Relaxed structures from a DFT study of the hcp Ru(0001) / D513 Cu2Al3(11-20) junction

They can include metastable forms and reference structures, such as a clean host or a free molecule. Learned potentials proposed many of the starting structures, and made any amorphous part.

The stack (30 Al, 20 Cu and 55 Ru atoms), relaxed in r2SCAN under constraints:
105
Lattice="7.1295 0 0 -0.2555 9.8601 0 0 0 32" pbc="T T F"
Ru 4.094 0.6 6.5
Ru 6.664 1.496 6.5
Ru 2.103 2.392 6.5
Ru 4.673 3.289 6.5
Ru 0.113 4.185 6.5
Ru 2.682 5.082 6.5
Ru 5.251 5.978 6.5
Ru 0.691 6.874 6.5
Ru 3.26 7.771 6.5
Ru 5.83 8.667 6.5
Ru 1.269 9.563 6.5
Ru 2.564 0.894 8.626
Ru 5.134 1.791 8.626
Ru 0.574 2.687 8.626
Ru 3.143 3.583 8.626
Ru 5.712 4.48 8.626
Ru 1.152 5.376 8.626
Ru 3.721 6.273 8.626
Ru 6.291 7.169 8.626
Ru 1.73 8.065 8.626
Ru 4.3 8.962 8.626
Ru 6.869 9.858 8.626
Ru 4.096 0.598 10.739
Ru 6.666 1.496 10.749
Ru 5.834 8.659 10.743
Ru 1.265 9.555 10.746
Ru 2.115 2.4 10.755
Ru 4.676 3.297 10.761
Ru 0.12 4.194 10.767
Ru 2.686 5.086 10.766
Ru 5.253 5.979 10.765
Ru 0.69 6.869 10.761
Ru 3.249 7.756 10.759
Ru 2.565 0.882 12.841
Ru 4.297 8.947 12.832
Ru 5.133 1.787 12.854
Ru 0.589 2.684 12.853
Ru 3.15 3.601 12.914
Ru 5.719 4.488 12.894
Ru 1.171 5.386 12.906
Ru 3.722 6.268 12.9
Ru 6.299 7.168 12.906
Ru 1.715 8.055 12.898
Ru 6.863 9.849 12.862
Ru 4.095 0.585 14.89
Ru 6.668 1.538 14.907
Ru 2.137 2.363 14.946
Ru 4.717 3.275 14.961
Ru 0.147 4.16 14.97
Ru 2.709 5.08 15.032
Ru 5.275 5.992 15.018
Ru 0.679 6.867 15.02
Ru 3.247 7.811 14.974
Ru 5.795 8.687 14.951
Ru 1.246 9.622 14.953
Al 6.92 0.245 17.004
Al 3.842 1.824 17.013
Al 1.691 3.676 17.024
Al 1.683 8.271 17.005
Al 6.512 5.244 17.129
Al 3.953 6.676 17.11
Cu 6.397 2.754 17.171
Cu 4.121 4.301 17.245
Cu 6.375 7.627 17.228
Cu 4.113 9.183 17.161
Al 3.09 0.314 19.167
Al 0.528 1.746 19.174
Cu 2.859 2.747 19.194
Al 5.265 3.487 19.211
Cu 0.539 4.235 19.226
Al 2.904 5.246 19.227
Al 0.458 6.683 19.221
Cu 2.823 7.691 19.222
Al 5.225 8.434 19.202
Cu 0.503 9.175 19.189
Al 6.614 0.298 21.269
Al 4.127 1.76 21.274
Cu 6.494 2.732 21.267
Al 1.729 3.476 21.287
Cu 4.086 4.258 21.29
Al 6.456 5.228 21.293
Al 4.027 6.694 21.295
Cu 6.394 7.663 21.288
Al 1.625 8.442 21.284
Cu 3.993 9.188 21.261
Al 3.003 0.294 23.357
Al 0.601 1.764 23.357
Cu 2.957 2.715 23.357
Al 5.303 3.494 23.357
Cu 0.519 4.274 23.357
Al 2.876 5.225 23.357
Al 0.473 6.694 23.357
Cu 2.829 7.645 23.357
Al 5.175 8.425 23.357
Cu 0.391 9.204 23.357
Al 6.568 0.294 25.404
Al 4.165 1.764 25.404
Cu 6.522 2.715 25.404
Al 1.738 3.494 25.404
Cu 4.084 4.274 25.404
Al 6.44 5.225 25.404
Al 4.038 6.694 25.404
Cu 6.394 7.645 25.404
Al 1.61 8.425 25.404
Cu 3.956 9.204 25.404

The stack (30 Al, 20 Cu and 55 Ru atoms), relaxed in r2SCAN under constraints:
105
Lattice="7.1295 0 0 -0.2555 9.8601 0 0 0 32" pbc="T T F"
Ru 4.094 0.6 6.5
Ru 6.664 1.496 6.5
Ru 2.103 2.392 6.5
Ru 4.673 3.289 6.5
Ru 0.113 4.185 6.5
Ru 2.682 5.082 6.5
Ru 5.251 5.978 6.5
Ru 0.691 6.874 6.5
Ru 3.26 7.771 6.5
Ru 5.83 8.667 6.5
Ru 1.269 9.563 6.5
Ru 2.564 0.894 8.626
Ru 5.134 1.791 8.626
Ru 0.574 2.687 8.626
Ru 3.143 3.583 8.626
Ru 5.712 4.48 8.626
Ru 1.152 5.376 8.626
Ru 3.721 6.273 8.626
Ru 6.291 7.169 8.626
Ru 1.73 8.065 8.626
Ru 4.3 8.962 8.626
Ru 6.869 9.858 8.626
Ru 6.662 1.491 10.745
Ru 0.111 4.184 10.749
Ru 4.089 0.592 10.758
Ru 2.099 2.387 10.754
Ru 4.675 3.291 10.753
Ru 2.691 5.085 10.757
Ru 5.259 5.972 10.757
Ru 0.695 6.874 10.762
Ru 3.268 7.774 10.76
Ru 5.829 8.669 10.76
Ru 1.27 9.559 10.754
Ru 7.126 0.001 12.884
Ru 2.554 0.875 12.887
Ru 5.128 1.78 12.861
Ru 0.553 2.681 12.864
Ru 3.148 3.574 12.863
Ru 5.725 4.477 12.9
Ru 1.154 5.361 12.864
Ru 3.748 6.288 12.883
Ru 6.295 7.173 12.877
Ru 1.748 8.066 12.877
Ru 4.294 8.955 12.902
Ru 2.7 5.107 14.923
Ru 0.719 6.866 14.93
Ru 4.081 0.615 14.974
Ru 6.636 1.497 14.951
Ru 2.057 2.385 14.954
Ru 4.669 3.274 14.962
Ru 0.141 4.175 14.97
Ru 5.309 5.989 14.964
Ru 3.275 7.739 15.022
Ru 5.86 8.69 14.992
Ru 1.255 9.538 14.97
Al 2.895 3.686 16.937
Al 2.396 0.925 17.016
Al 5.713 4.378 17.031
Al 2.031 6.336 17.015
Cu 0.373 2.654 17.148
Al 6.783 7.531 17.12
Al 4.405 9.131 17.071
Cu 7.112 0.159 17.151
Cu 4.862 1.875 17.185
Cu 4.441 6.638 17.259
Al 0.844 4.223 18.997
Al 6.06 1.109 19.139
Cu 3.288 5.172 19.085
Al 0.945 9.149 19.15
Cu 3.62 0.295 19.191
Al 5.752 6.002 19.196
Cu 1.32 1.77 19.281
Al 3.655 2.767 19.301
Cu 1.017 6.718 19.262
Al 3.38 7.7 19.265
Cu -0.103 5.229 21.232
Cu 0.057 0.301 21.26
Al 2.448 1.023 21.287
Cu 4.849 1.802 21.275
Al 0.085 2.795 21.27
Al 4.682 4.258 21.264
Al 2.277 5.932 21.263
Cu 4.629 6.749 21.32
Al -0.126 7.728 21.309
Al 4.579 9.177 21.27
Cu 3.648 0.272 23.355
Al 5.993 1.051 23.355
Cu 1.21 1.831 23.355
Al 3.566 2.781 23.355
Al 1.163 4.251 23.355
Cu 3.52 5.202 23.355
Al 5.866 5.981 23.355
Cu 1.082 6.761 23.355
Al 3.438 7.712 23.355
Al 1.036 9.181 23.355
Cu 0.083 0.272 25.402
Al 2.429 1.051 25.402
Cu 4.774 1.831 25.402
Al 0.001 2.781 25.402
Al 4.728 4.251 25.402
Cu -0.045 5.202 25.402
Al 2.301 5.981 25.402
Cu 4.647 6.761 25.402
Al -0.126 7.712 25.402
Al 4.6 9.181 25.402

The stack (30 Al, 20 Cu and 55 Ru atoms), relaxed in r2SCAN under constraints:
105
Lattice="7.1295 0 0 -0.2555 9.8601 0 0 0 32" pbc="T T F"
Ru 4.094 0.6 6.5
Ru 6.664 1.496 6.5
Ru 2.103 2.392 6.5
Ru 4.673 3.289 6.5
Ru 0.113 4.185 6.5
Ru 2.682 5.082 6.5
Ru 5.251 5.978 6.5
Ru 0.691 6.874 6.5
Ru 3.26 7.771 6.5
Ru 5.83 8.667 6.5
Ru 1.269 9.563 6.5
Ru 2.564 0.894 8.626
Ru 5.134 1.791 8.626
Ru 0.574 2.687 8.626
Ru 3.143 3.583 8.626
Ru 5.712 4.48 8.626
Ru 1.152 5.376 8.626
Ru 3.721 6.273 8.626
Ru 6.291 7.169 8.626
Ru 1.73 8.065 8.626
Ru 4.3 8.962 8.626
Ru 6.869 9.858 8.626
Ru 6.672 1.498 10.748
Ru 4.102 0.595 10.762
Ru 2.105 2.393 10.755
Ru 4.678 3.293 10.752
Ru 0.108 4.185 10.756
Ru 2.686 5.084 10.752
Ru 5.239 5.972 10.757
Ru 0.693 6.876 10.752
Ru 3.261 7.773 10.762
Ru 5.832 8.667 10.752
Ru 1.276 9.561 10.757
Ru 0.013 0.007 12.875
Ru 2.582 0.896 12.868
Ru 5.151 1.807 12.872
Ru 0.573 2.69 12.88
Ru 3.154 3.588 12.867
Ru 5.699 4.471 12.897
Ru 1.155 5.369 12.857
Ru 3.704 6.267 12.91
Ru 6.278 7.158 12.853
Ru 1.736 8.062 12.888
Ru 4.318 8.959 12.892
Ru 2.12 2.41 14.943
Ru 0.643 6.827 14.933
Ru 5.909 8.662 14.949
Ru 1.295 9.601 14.947
Ru 4.143 0.639 14.961
Ru 6.689 1.49 14.957
Ru 4.658 3.271 14.978
Ru 0.122 4.208 14.985
Ru 2.643 5.046 14.975
Ru 5.224 5.97 14.969
Ru 3.255 7.796 15.024
Al 2.839 1.166 17.022
Al 3.508 6.256 17.026
Al 1.437 8.019 16.959
Al 4.6 9.176 16.979
Al 0.773 2.863 17.077
Al 5.622 4.489 17.074
Cu 0.297 0.178 17.166
Cu 5.402 1.88 17.185
Cu 0.956 5.465 17.193
Cu 6.018 7.151 17.16
Cu 4.293 0.503 19.182
Al 6.734 1.29 19.198
Al 4.4 3 19.187
Al 2.007 4.436 19.208
Al 6.785 6.125 19.213
Cu 2.051 6.92 19.194
Al 1.654 9.393 19.221
Cu 2.027 2.029 19.26
Cu 4.38 5.42 19.258
Al 4.416 7.903 19.258
Cu 0.845 0.502 21.294
Al 3.227 1.253 21.301
Cu 5.596 2.018 21.301
Al 0.842 2.995 21.301
Al 5.546 4.444 21.303
Cu 0.798 5.423 21.309
Al 3.159 6.182 21.302
Cu 5.539 6.942 21.296
Al 0.755 7.914 21.306
Al 5.371 9.389 21.305
Cu 4.477 0.477 23.381
Al 6.823 1.257 23.381
Cu 2.039 2.037 23.381
Al 4.396 2.987 23.381
Al 1.993 4.457 23.381
Cu 4.349 5.407 23.381
Al 6.695 6.187 23.381
Cu 1.911 6.967 23.381
Al 4.268 7.917 23.381
Al 1.865 9.387 23.381
Cu 0.912 0.477 25.428
Al 3.258 1.257 25.428
Cu 5.604 2.037 25.428
Al 0.831 2.987 25.428
Al 5.558 4.457 25.428
Cu 0.785 5.407 25.428
Al 3.13 6.187 25.428
Cu 5.476 6.967 25.428
Al 0.703 7.917 25.428
Al 5.43 9.387 25.428

The stack (30 Al, 20 Cu and 55 Ru atoms), relaxed in r2SCAN under constraints:
105
Lattice="7.1295 0 0 -0.2555 9.8601 0 0 0 32" pbc="T T F"
Ru 4.094 0.6 6.5
Ru 6.664 1.496 6.5
Ru 2.103 2.392 6.5
Ru 4.673 3.289 6.5
Ru 0.113 4.185 6.5
Ru 2.682 5.082 6.5
Ru 5.251 5.978 6.5
Ru 0.691 6.874 6.5
Ru 3.26 7.771 6.5
Ru 5.83 8.667 6.5
Ru 1.269 9.563 6.5
Ru 2.564 0.894 8.626
Ru 5.134 1.791 8.626
Ru 0.574 2.687 8.626
Ru 3.143 3.583 8.626
Ru 5.712 4.48 8.626
Ru 1.152 5.376 8.626
Ru 3.721 6.273 8.626
Ru 6.291 7.169 8.626
Ru 1.73 8.065 8.626
Ru 4.3 8.962 8.626
Ru 6.869 9.858 8.626
Ru 0.692 6.875 10.748
Ru 1.27 9.565 10.749
Ru 4.101 0.604 10.756
Ru 6.653 1.491 10.755
Ru 2.106 2.393 10.753
Ru 4.677 3.296 10.757
Ru 0.111 4.186 10.754
Ru 2.687 5.081 10.761
Ru 5.258 5.98 10.763
Ru 3.263 7.773 10.759
Ru 5.833 8.669 10.76
Ru 0.565 2.678 12.849
Ru 0 0.004 12.889
Ru 2.564 0.891 12.862
Ru 5.132 1.803 12.899
Ru 3.144 3.57 12.877
Ru 5.718 4.491 12.906
Ru 1.15 5.39 12.874
Ru 3.735 6.27 12.875
Ru 6.31 7.176 12.892
Ru 1.718 8.062 12.871
Ru 4.311 8.966 12.883
Ru 0.17 4.175 14.934
Ru 2.666 5.077 14.936
Ru 3.233 7.762 14.945
Ru 4.083 0.617 14.969
Ru 6.662 1.507 14.961
Ru 2.06 2.358 14.957
Ru 4.664 3.334 15.017
Ru 5.277 6.027 15.005
Ru 0.722 6.871 14.987
Ru 5.866 8.67 14.977
Ru 1.302 9.569 14.975
Al 4.28 8.916 16.948
Al 4.992 1.887 17.025
Al 2.735 3.609 17.033
Al 6.146 4.843 16.998
Al 3.531 6.238 16.968
Al 0.117 0.032 17.084
Cu 2.547 0.966 17.192
Cu 0.299 2.67 17.164
Cu 6.498 7.36 17.189
Cu 1.865 8.234 17.233
Al 0.998 6.762 19.035
Cu 5.982 1.011 19.229
Al 1.261 1.751 19.183
Cu 3.658 2.479 19.206
Cu 5.784 5.943 19.239
Cu 3.399 7.424 19.21
Al 3.534 0.003 19.288
Al 6.043 3.483 19.258
Al 3.504 4.91 19.33
Al 5.743 8.447 19.308
Cu 2.21 5.933 21.242
Al 0.04 0.019 21.303
Cu 2.399 1.001 21.306
Al 4.78 1.751 21.297
Cu 0.027 2.512 21.29
Al 2.36 3.489 21.318
Al -0.099 4.959 21.308
Al 4.6 6.695 21.295
Cu -0.144 7.437 21.293
Al 2.197 8.409 21.313
Al 3.617 0.024 23.373
Cu 5.974 0.974 23.373
Al 1.19 1.754 23.373
Cu 3.536 2.534 23.373
Al 5.892 3.484 23.373
Al 3.489 4.954 23.373
Cu 5.846 5.904 23.373
Al 1.062 6.684 23.373
Cu 3.408 7.464 23.373
Al 5.764 8.414 23.373
Al 0.052 0.024 25.42
Cu 2.409 0.974 25.42
Al 4.755 1.754 25.42
Cu -0.029 2.534 25.42
Al 2.327 3.484 25.42
Al -0.075 4.954 25.42
Cu 2.281 5.904 25.42
Al 4.627 6.684 25.42
Cu -0.157 7.464 25.42
Al 2.2 8.414 25.42

The stack (30 Al, 20 Cu and 55 Ru atoms), relaxed in r2SCAN under constraints:
105
Lattice="7.1295 0 0 -0.2555 9.8601 0 0 0 32" pbc="T T F"
Ru 4.094 0.6 6.5
Ru 6.664 1.496 6.5
Ru 2.103 2.392 6.5
Ru 4.673 3.289 6.5
Ru 0.113 4.185 6.5
Ru 2.682 5.082 6.5
Ru 5.251 5.978 6.5
Ru 0.691 6.874 6.5
Ru 3.26 7.771 6.5
Ru 5.83 8.667 6.5
Ru 1.269 9.563 6.5
Ru 2.564 0.894 8.626
Ru 5.134 1.791 8.626
Ru 0.574 2.687 8.626
Ru 3.143 3.583 8.626
Ru 5.712 4.48 8.626
Ru 1.152 5.376 8.626
Ru 3.721 6.273 8.626
Ru 6.291 7.169 8.626
Ru 1.73 8.065 8.626
Ru 4.3 8.962 8.626
Ru 6.869 9.858 8.626
Ru 4.098 0.602 10.756
Ru 6.672 1.502 10.751
Ru 2.102 2.392 10.759
Ru 4.678 3.294 10.754
Ru 0.107 4.183 10.756
Ru 2.685 5.081 10.754
Ru 5.248 5.975 10.763
Ru 0.693 6.873 10.754
Ru 3.266 7.769 10.753
Ru 5.834 8.662 10.757
Ru 1.277 9.566 10.751
Ru 0.012 0.015 12.863
Ru 2.562 0.89 12.887
Ru 5.154 1.801 12.866
Ru 0.572 2.686 12.902
Ru 3.152 3.582 12.868
Ru 5.708 4.477 12.902
Ru 1.151 5.368 12.863
Ru 3.718 6.269 12.896
Ru 6.3 7.156 12.879
Ru 1.736 8.074 12.866
Ru 4.307 8.961 12.868
Ru 0.738 6.872 14.944
Ru 5.873 8.681 14.923
Ru 4.134 0.633 14.955
Ru 6.67 1.476 14.966
Ru 2.108 2.39 14.982
Ru 4.66 3.263 14.973
Ru 0.115 4.207 14.99
Ru 2.656 5.045 14.967
Ru 5.24 5.991 15.008
Ru 3.264 7.794 14.963
Ru 1.256 9.55 14.957
Al 2.612 0.872 16.998
Al 3.489 6.284 17.02
Al 6.415 7.313 16.967
Al 4.514 9.128 16.958
Al 0.616 2.744 17.059
Al 5.599 4.492 17.07
Cu 1.745 8.135 17.089
Cu 5.246 1.833 17.177
Cu 3.12 3.564 17.187
Cu 1.021 5.384 17.206
Al 6.745 1.164 19.065
Cu 4.404 0.369 19.219
Cu 1.965 1.893 19.211
Al 6.708 5.938 19.208
Cu 1.999 6.796 19.22
Al 4.44 7.757 19.225
Al 4.369 2.854 19.283
Al 1.944 4.322 19.304
Cu 4.303 5.273 19.252
Al 1.802 9.25 19.262
Cu 0.808 0.376 21.243
Al 3.204 1.115 21.274
Cu 5.588 1.872 21.284
Al 0.804 2.861 21.298
Al 5.498 4.308 21.311
Cu 0.746 5.307 21.323
Al 3.125 6.053 21.296
Cu 5.513 6.807 21.295
Al 0.717 7.796 21.292
Al 5.367 9.25 21.308
Cu 4.445 0.343 23.374
Al 6.791 1.123 23.374
Cu 2.007 1.903 23.374
Al 4.364 2.853 23.374
Al 1.961 4.323 23.374
Cu 4.318 5.273 23.374
Al 6.663 6.053 23.374
Cu 1.88 6.833 23.374
Al 4.236 7.783 23.374
Al 1.833 9.253 23.374
Cu 0.881 0.343 25.421
Al 3.226 1.123 25.421
Cu 5.572 1.903 25.421
Al 0.799 2.853 25.421
Al 5.526 4.323 25.421
Cu 0.753 5.273 25.421
Al 3.099 6.053 25.421
Cu 5.444 6.833 25.421
Al 0.671 7.783 25.421
Al 5.398 9.253 25.421

The stack (30 Al, 20 Cu and 55 Ru atoms), relaxed in r2SCAN under constraints:
105
Lattice="7.1295 0 0 -0.2555 9.8601 0 0 0 32" pbc="T T F"
Ru 4.094 0.6 6.5
Ru 6.664 1.496 6.5
Ru 2.103 2.392 6.5
Ru 4.673 3.289 6.5
Ru 0.113 4.185 6.5
Ru 2.682 5.082 6.5
Ru 5.251 5.978 6.5
Ru 0.691 6.874 6.5
Ru 3.26 7.771 6.5
Ru 5.83 8.667 6.5
Ru 1.269 9.563 6.5
Ru 2.564 0.894 8.626
Ru 5.134 1.791 8.626
Ru 0.574 2.687 8.626
Ru 3.143 3.583 8.626
Ru 5.712 4.48 8.626
Ru 1.152 5.376 8.626
Ru 3.721 6.273 8.626
Ru 6.291 7.169 8.626
Ru 1.73 8.065 8.626
Ru 4.3 8.962 8.626
Ru 6.869 9.858 8.626
Ru 6.667 1.493 10.74
Ru 2.099 2.39 10.744
Ru 4.681 3.293 10.746
Ru 1.272 9.554 10.75
Ru 4.085 0.586 10.751
Ru 0.118 4.189 10.756
Ru 2.693 5.088 10.762
Ru 5.26 5.986 10.766
Ru 0.694 6.878 10.769
Ru 3.262 7.768 10.763
Ru 5.825 8.656 10.762
Ru 5.132 1.776 12.827
Ru 3.148 3.567 12.844
Ru 2.547 0.892 12.877
Ru 0.566 2.677 12.861
Ru 5.718 4.493 12.89
Ru 1.169 5.382 12.88
Ru 3.744 6.287 12.906
Ru 6.302 7.17 12.912
Ru 1.746 8.061 12.905
Ru 4.291 8.944 12.897
Ru 6.868 9.855 12.86
Ru 4.076 0.64 14.937
Ru 6.621 1.479 14.935
Ru 2.074 2.433 14.945
Ru 4.678 3.261 14.905
Ru 0.14 4.21 14.922
Ru 2.756 5.052 14.935
Ru 5.296 5.957 15.019
Ru 0.725 6.854 15.03
Ru 3.254 7.751 15.023
Ru 5.833 8.701 14.994
Ru 1.25 9.571 14.958
Al 2.42 1.09 16.994
Al 0.222 2.772 16.994
Al 4.345 9.145 17.042
Cu 4.825 1.891 17.133
Al 4.373 4.482 17.06
Al 2.127 6.01 17.077
Al 6.546 7.592 17.127
Cu 7.092 0.216 17.188
Cu 6.839 5.215 17.211
Cu 1.867 8.433 17.211
Al 3.492 2.778 19.132
Al 5.569 5.997 19.119
Cu 3.444 0.28 19.206
Al 5.851 1.028 19.159
Cu 1.131 1.805 19.17
Al 0.91 4.233 19.216
Cu 3.241 5.199 19.237
Cu 0.87 6.734 19.181
Al 3.313 7.679 19.161
Al 0.777 9.178 19.299
Cu 4.613 1.781 21.243
Cu 6.97 0.272 21.291
Al 2.235 1.041 21.259
Al 6.96 2.767 21.253
Al 4.475 4.207 21.284
Cu 6.81 5.201 21.257
Al 2.048 5.96 21.268
Cu 4.427 6.703 21.252
Al 6.783 7.686 21.273
Al 4.339 9.148 21.268
Cu 3.418 0.239 23.342
Al 5.763 1.018 23.342
Cu 0.98 1.798 23.342
Al 3.336 2.749 23.342
Al 0.933 4.218 23.342
Cu 3.29 5.169 23.342
Al 5.636 5.949 23.342
Cu 0.852 6.728 23.342
Al 3.208 7.679 23.342
Al 0.806 9.149 23.342
Cu 6.982 0.239 25.39
Al 2.199 1.018 25.39
Cu 4.545 1.798 25.39
Al 6.901 2.749 25.39
Al 4.498 4.218 25.39
Cu 6.855 5.169 25.39
Al 2.071 5.949 25.39
Cu 4.417 6.728 25.39
Al 6.773 7.679 25.39
Al 4.37 9.149 25.39

One of the parted halves (55 Ru atoms), relaxed in r2SCAN with the first 22 atoms held:
55
Lattice="7.1295 0 0 -0.2555 9.8601 0 0 0 32" pbc="T T F"
Ru 4.094 0.6 6.5
Ru 6.664 1.496 6.5
Ru 2.103 2.392 6.5
Ru 4.673 3.289 6.5
Ru 0.113 4.185 6.5
Ru 2.682 5.082 6.5
Ru 5.251 5.978 6.5
Ru 0.691 6.874 6.5
Ru 3.26 7.771 6.5
Ru 5.83 8.667 6.5
Ru 1.269 9.563 6.5
Ru 2.564 0.894 8.626
Ru 5.134 1.791 8.626
Ru 0.574 2.687 8.626
Ru 3.143 3.583 8.626
Ru 5.712 4.48 8.626
Ru 1.152 5.376 8.626
Ru 3.721 6.273 8.626
Ru 6.291 7.169 8.626
Ru 1.73 8.065 8.626
Ru 4.3 8.962 8.626
Ru 6.869 9.858 8.626
Ru 4.096 0.599 10.752
Ru 6.666 1.496 10.752
Ru 2.105 2.392 10.752
Ru 4.675 3.288 10.751
Ru 0.114 4.185 10.752
Ru 2.684 5.081 10.752
Ru 5.253 5.977 10.752
Ru 0.693 6.874 10.752
Ru 3.262 7.77 10.751
Ru 5.831 8.667 10.752
Ru 1.271 9.563 10.752
Ru 2.566 0.895 12.895
Ru 5.135 1.791 12.895
Ru 0.575 2.687 12.895
Ru 3.144 3.583 12.896
Ru 5.714 4.479 12.896
Ru 1.154 5.376 12.895
Ru 3.723 6.273 12.895
Ru 6.292 7.169 12.895
Ru 1.732 8.065 12.896
Ru 4.301 8.961 12.896
Ru 6.871 9.858 12.896
Ru 4.103 0.603 14.937
Ru 6.67 1.496 14.937
Ru 2.11 2.394 14.937
Ru 4.681 3.294 14.936
Ru 0.123 4.192 14.937
Ru 2.691 5.087 14.936
Ru 5.259 5.979 14.937
Ru 0.697 6.875 14.937
Ru 3.267 7.774 14.937
Ru 5.839 8.674 14.936
Ru 1.279 9.569 14.936

One of the parted halves (30 Al and 20 Cu atoms), relaxed in r2SCAN with the first 20 atoms held:
50
Lattice="7.1295 0 0 -0.2555 9.8601 0 0 0 32" pbc="T T F"
Al 3.003 0.294 23.357
Al 0.601 1.764 23.357
Cu 2.957 2.715 23.357
Al 5.303 3.494 23.357
Cu 0.519 4.274 23.357
Al 2.876 5.225 23.357
Al 0.473 6.694 23.357
Cu 2.829 7.645 23.357
Al 5.175 8.425 23.357
Cu 0.391 9.204 23.357
Al 6.568 0.294 25.404
Al 4.165 1.764 25.404
Cu 6.522 2.715 25.404
Al 1.738 3.494 25.404
Cu 4.084 4.274 25.404
Al 6.44 5.225 25.404
Al 4.038 6.694 25.404
Cu 6.394 7.645 25.404
Al 1.61 8.425 25.404
Cu 3.956 9.204 25.404
Al 1.74 3.496 16.976
Al 1.611 8.425 16.977
Al 6.571 0.305 17.083
Al 4.164 1.759 17.085
Al 6.444 5.235 17.083
Al 4.035 6.689 17.08
Cu 6.502 2.788 17.16
Cu 4.107 4.206 17.159
Cu 6.373 7.718 17.159
Cu 3.979 9.136 17.16
Al 3.023 0.306 19.141
Al 0.582 1.755 19.142
Al 2.896 5.236 19.139
Al 0.453 6.685 19.142
Cu 2.917 2.752 19.224
Al 5.303 3.496 19.189
Cu 0.561 4.238 19.222
Cu 2.789 7.682 19.223
Al 5.175 8.425 19.188
Cu 0.432 9.168 19.223
Al 6.597 0.305 21.264
Al 4.137 1.754 21.265
Cu 6.504 2.741 21.267
Al 1.738 3.495 21.288
Cu 4.101 4.249 21.267
Al 6.469 5.235 21.265
Al 4.009 6.684 21.264
Cu 6.376 7.671 21.267
Al 1.61 8.425 21.288
Cu 3.974 9.179 21.267
